Relaxed structures: Mg3Sn on amorphous SiO2

The learned potential PET-MAD made the oxide and the electrode by melting and quenching. DFT then relaxed the atoms toward forces of 0.1 eV/Å.

A periodic stack of oxide and electrode (Mg38O68Si34Sn12), relaxed in r2SCAN:
152
Lattice="10.5 0 0 0 10.5 0 0 0 26.8446" pbc="T T T"
O 7.018 7.668 0.133
O 5.391 5.58 0.443
Si 3.61 8.695 0.516
Si 5.24 4 0.729
O 6.754 3.414 0.815
O 9.42 4.169 0.868
Si 0.346 4.962 1.016
Si 5.993 6.916 1.123
O 7.528 10.037 1.232
O 1.616 4.017 1.363
O 4.751 7.92 1.362
Si 8.174 3.421 1.619
O 2.901 9.702 1.552
O 8.616 1.889 1.821
O 4.27 3.767 2.015
O 2.514 1.734 2.118
O 0.146 6.006 2.234
Si 2.725 3.321 2.308
Si 8.239 0.424 2.379
O 6.812 6.518 2.463
Si 2.744 0.265 2.744
O 9.586 10.158 2.796
O 7.838 4.134 3.043
Si 7.46 5.596 3.634
O 7.269 0.601 3.657
O 1.531 10.28 3.674
O 4.011 0.393 3.752
O 2.484 3.751 3.848
Si 10.41 6.467 3.764
O 0.21 8.03 3.848
Si 0.097 9.613 3.923
O 8.856 6.214 4.187
O 4.955 7.762 4.446
O 1.005 5.75 4.725
O 6.31 5.471 4.796
O 0.241 2.067 5.01
Si 2.244 4.781 5.067
Si 6.989 0.581 5.251
Si 4.121 0.678 5.348
Si 5.044 6.352 5.3
O 3.65 5.545 5.383
O 10.074 10.024 5.404
O 5.59 1.363 5.567
O 6.729 9.508 5.661
Si 5.342 8.675 5.771
O 2.864 1.521 5.899
Si 9.863 1.025 5.97
O 8.263 1.264 6.015
Si 1.444 2.256 6.139
O 4.164 9.732 6.117
O 1.781 3.84 6.341
O 5.394 7.268 6.693
O 0.467 1.377 7.219
Mg 0.475 5.006 8.563
Mg 8.126 5.305 8.613
Mg 5.921 7.36 8.87
Mg 8.969 8.104 8.905
Mg 0.692 0.617 9.24
Sn 1.348 7.829 9.16
Mg 3.61 9.444 9.271
Sn 8.297 0.333 9.801
Sn 5.812 4.795 10.245
Mg 3.073 5.732 10.267
Mg 5.938 1.884 10.489
Sn 1.518 3.127 10.555
Mg 9.063 3.147 10.605
Mg 0.273 5.944 11.396
Mg 5.62 9.347 11.384
Mg 10.01 9.147 11.527
Mg 7.857 6.592 11.559
Mg 2.861 0.711 11.707
Mg 2.528 8.139 11.882
Mg 3.69 3.667 12.283
Mg 7.881 0.659 12.591
Mg 6.747 3.826 12.78
Mg 4.994 6.469 12.838
Mg 0.211 1.947 13.033
Sn 5.126 1.454 13.445
Sn 9.385 4.491 13.709
Sn 7.14 8.504 13.706
Mg 2.208 5.868 13.773
Sn 1.227 9.821 13.779
Mg 9.944 7.421 13.976
Mg 4.162 9.315 14.2
Mg 4.808 3.997 15.043
Mg 7.196 5.903 15.015
Mg 7.4 2.052 15.081
Mg 9.247 10.275 15.144
Mg 2.604 1.544 15.314
Sn 10.296 2.697 15.957
Mg 1.667 7.923 16.036
Mg 4.535 6.995 16.068
Sn 2.38 4.865 16.391
Mg 10.05 5.629 16.433
Mg 6.534 9.296 16.502
Sn 3.704 9.711 17.12
Mg 5.269 1.612 17.192
Mg 7.648 3.852 17.261
Mg 9.264 8.355 17.681
Mg 8.279 0.972 17.841
Sn 6.989 6.581 17.83
Mg 4.768 4.638 18.086
O 10.48 8.06 19.422
Mg 6.312 2.774 19.813
O 1.013 2.583 20.159
O 0.418 5.347 20.273
O 1.756 10.384 20.392
Si 10.445 6.851 20.636
Si 0.711 9.118 20.551
Si 0.424 3.874 20.977
Si 1.695 1.397 21.075
O 9.893 9.754 21.259
O 9.411 3.501 21.367
O 9.015 6.799 21.405
O 1.061 7.771 21.463
O 3.035 2.157 21.669
O 6.867 3.181 21.868
Si 8.415 2.684 22.302
O 3.843 7.477 22.255
O 6.655 7.949 22.256
O 8.581 1.112 22.418
O 0.738 1.167 22.395
O 1.292 3.984 22.359
Si 9.923 0.227 22.536
O 3.709 4.826 22.518
Si 7.942 7.011 22.602
Si 2.802 3.467 22.659
O 7.245 5.606 22.994
Si 5.221 7.983 23.018
Si 6.887 4.098 23.308
Si 3.667 6.235 23.349
O 5.024 9.45 23.65
O 8.266 3.353 23.793
O 8.712 7.616 23.892
O 9.958 9.954 23.929
O 5.045 6.748 24.13
O 3.12 2.931 24.156
O 5.628 3.781 24.218
O 2.477 6.167 24.453
Si 9.713 8.576 24.729
O 5.048 1.252 24.832
Si 4.549 2.769 24.895
O 0.629 7.875 24.968
Si 5.25 10.177 25.07
O 6.758 9.912 25.574
Si 1.625 6.834 25.677
O 9.102 8.963 26.175
O 4.223 9.6 26.169
O 4.415 3.253 26.412
O 0.744 5.734 26.489
O 2.581 7.619 26.725
Si 7.6 9.155 26.725

A periodic stack of oxide and electrode (Mg38O68Si34Sn12), relaxed in r2SCAN:
152
Lattice="10.5 0 0 0 10.5 0 0 0 27.6903" pbc="T T T"
O 4.791 0.776 0.055
O 7.891 7.723 0.592
Si 9.311 6.947 0.793
Si 6.401 8.172 1.008
O 2.762 10.058 1.098
Si 5.387 0.611 1.544
O 10.21 8.08 1.471
O 6.192 9.706 1.619
O 9.534 5.617 1.746
O 6.018 2.03 2.125
O 6.082 7.048 2.1
O 0.651 10.246 2.341
O 1.649 5.374 2.386
O 3.773 3.682 2.504
Si 2.263 0.037 2.616
O 4.085 0.898 2.638
Si 10.176 9.063 2.729
Si 0.103 4.991 2.815
Si 4.675 2.442 3.027
O 0.046 3.372 2.954
Si 3.013 4.979 3.183
O 8.714 9.658 3.205
O 1.841 1.473 3.389
O 4.083 6.168 3.354
Si 5.606 6.674 3.564
O 2.789 9.381 3.67
Si 0.467 2.159 3.964
O 0.234 8.257 4.018
O 9.589 1.353 4.284
O 10.254 5.533 4.306
O 6.531 5.56 4.329
O 5.771 8.015 4.465
Si 8.634 0.063 4.579
O 4.94 2.697 4.578
O 2.525 4.679 4.684
O 7.083 0.431 4.992
Si 3.081 9.353 5.267
O 4.216 0.043 5.415
O 0.979 2.687 5.434
Si 0.162 8.682 5.58
O 9.396 9.701 5.753
Si 1.951 3.871 5.94
Si 6.862 5.42 5.938
Si 10.055 5.744 5.885
Si 5.753 0.269 5.984
O 3.807 8.077 6.021
O 1.588 9.396 5.97
Si 5.446 8.017 6.071
Si 4.912 2.995 6.188
O 8.484 5.343 6.202
O 10.36 7.275 6.346
O 6.011 4.149 6.479
O 3.353 3.334 6.644
O 0.81 4.898 6.692
O 6.183 6.715 6.68
O 5.545 1.636 6.846
O 6.037 9.364 6.768
Mg 0.899 5.405 8.941
Mg 0.161 1.882 9.001
Sn 8.954 3.962 9.886
Sn 3.592 5.411 9.877
Sn 9.144 7.082 9.924
Mg 7.429 1.558 10.243
Sn 9.583 10.086 10.17
Mg 6.887 8.998 10.256
Mg 3.962 8.155 10.645
Mg 6.461 5.9 10.695
Mg 1.971 0.311 11.17
Mg 2.01 3.355 11.157
Mg 0.919 8.034 11.483
Mg 4.845 3.534 11.808
Mg 5.003 0.414 11.889
Mg 10.123 1.987 12.008
Mg 10.283 5.384 12.082
Mg 7.782 3.68 12.498
Mg 3.012 5.964 12.713
Mg 7.852 0.127 12.895
Sn 5.796 8.213 12.992
Mg 8.629 7.654 13.07
Mg 3.016 8.938 13.37
Mg 5.98 5.447 13.737
Mg 2.955 1.466 13.843
Sn 0.453 10.311 13.831
Sn 0.944 3.864 14.141
Mg 5.978 2.242 14.21
Mg 0.79 7.224 14.494
Mg 9.181 2.134 14.788
Mg 8.871 5.267 14.867
Mg 3.706 4.043 14.951
Mg 5.349 9.999 15.121
Mg 3.874 6.89 15.624
Mg 9.041 9.482 15.746
Mg 6.92 7.428 15.835
Mg 2.273 9.696 16.239
Mg 1.429 2.1 16.477
Mg 6.453 4.184 16.466
Sn 7.277 1.255 16.697
Mg 4.336 1.667 16.914
Mg 1.033 5.085 16.98
Sn 4.671 8.842 17.64
Mg 9.314 3.052 17.69
Sn 8.558 5.758 17.728
Sn 0.022 7.853 17.656
Sn 3.839 4.604 17.756
Mg 7.435 9.44 18.343
Mg 5.962 6.469 18.734
Mg 2.666 7.093 18.682
O 7.668 9.18 20.189
Si 0.142 8.128 20.265
O 0.275 9.7 20.746
O 1.655 7.5 20.791
O 6.72 6.787 20.862
O 9.42 7.464 21.173
Si 7.865 8.03 21.225
O 2.586 5.192 21.498
O 5.158 4.705 21.604
O 4.201 7.185 21.648
Si 5.55 6.267 21.882
Si 2.619 6.774 21.873
O 0.952 1.41 21.951
O 3.22 2.775 22.192
Si 0.45 10.386 22.175
Si 3.718 4.299 22.256
O 7.515 8.39 22.793
Si 1.82 2.368 22.916
O 1.421 9.548 23.24
O 9.676 10.245 23.233
O 0.972 3.693 23.364
O 6.058 6.388 23.406
O 2.278 6.899 23.457
O 3.809 4.816 23.81
Si 6.853 7.641 24.062
O 2.183 1.597 24.289
Si 0.185 9.536 24.349
Si 2.974 5.964 24.612
O 9.902 5.301 24.774
Si 0.638 4.246 24.866
O 10.339 8.06 24.895
O 5.778 8.537 24.9
O 7.958 7.064 25.091
Si 9.508 6.753 25.415
O 1.86 5.151 25.459
O 0.404 0.109 25.56
Si 1.304 1.473 25.644
O 3.844 6.884 25.612
O 0.467 2.884 25.78
Si 4.652 8.227 26.035
O 3.596 9.449 26.271
O 2.344 1.268 26.857
O 9.779 6.571 26.996
Si 3.335 0.109 27.385
O 5.408 8.002 27.447
